Relaxed point defects in WN2 (P-6m2)

Each is one defect in a periodic cell, named by the atoms that it adds and removes. Nearby atoms may have rearranged, and its site needn't be the most stable one. Unless it was free, the lattice is the bulk crystal's, which may come from another functional.

One interstitial H atom (HN28W14, net moment 0.9 μB), relaxed in r2SCAN with the lattice free:
43
Lattice="5.8255 5.0451 0 1.4564 -7.5676 0 0 0 -7.9172" pbc="T T T"
W 1.465 -2.523 -7.915
W 4.374 -2.504 -7.915
W 2.903 0.006 -7.915
W 4.371 2.531 -7.912
N 1.458 -5.878 -7.043
N 2.925 -3.364 -6.66
N 5.835 -3.348 -6.66
N 1.445 -0.838 -6.66
N 4.373 -0.82 -6.66
N 2.903 1.693 -6.66
N 5.83 1.679 -6.66
H 1.458 -5.878 -5.941
N 2.925 -3.364 -5.222
N 5.835 -3.348 -5.223
N 1.445 -0.838 -5.222
N 4.373 -0.82 -5.222
N 2.903 1.693 -5.223
N 5.83 1.679 -5.223
N 1.458 -5.878 -4.839
W 1.465 -2.523 -3.967
W 4.374 -2.504 -3.967
W 2.903 0.006 -3.967
W 4.371 2.531 -3.971
W 2.943 -5.021 -3.899
W 5.799 0.025 -3.899
W 5.827 5.02 -3.899
N 1.458 -5.878 -2.662
N 5.815 -3.372 -2.696
N 2.934 -3.334 -2.697
N 1.467 -0.86 -2.697
N 4.343 -0.827 -2.697
N 2.935 1.688 -2.696
N 5.819 1.708 -2.696
N 1.458 -5.878 -1.304
N 5.815 -3.372 -1.269
N 2.934 -3.334 -1.269
N 1.467 -0.86 -1.269
N 4.343 -0.827 -1.269
N 2.935 1.688 -1.269
N 5.819 1.708 -1.269
W 2.943 -5.021 -0.066
W 5.799 0.025 -0.066
W 5.827 5.02 -0.066
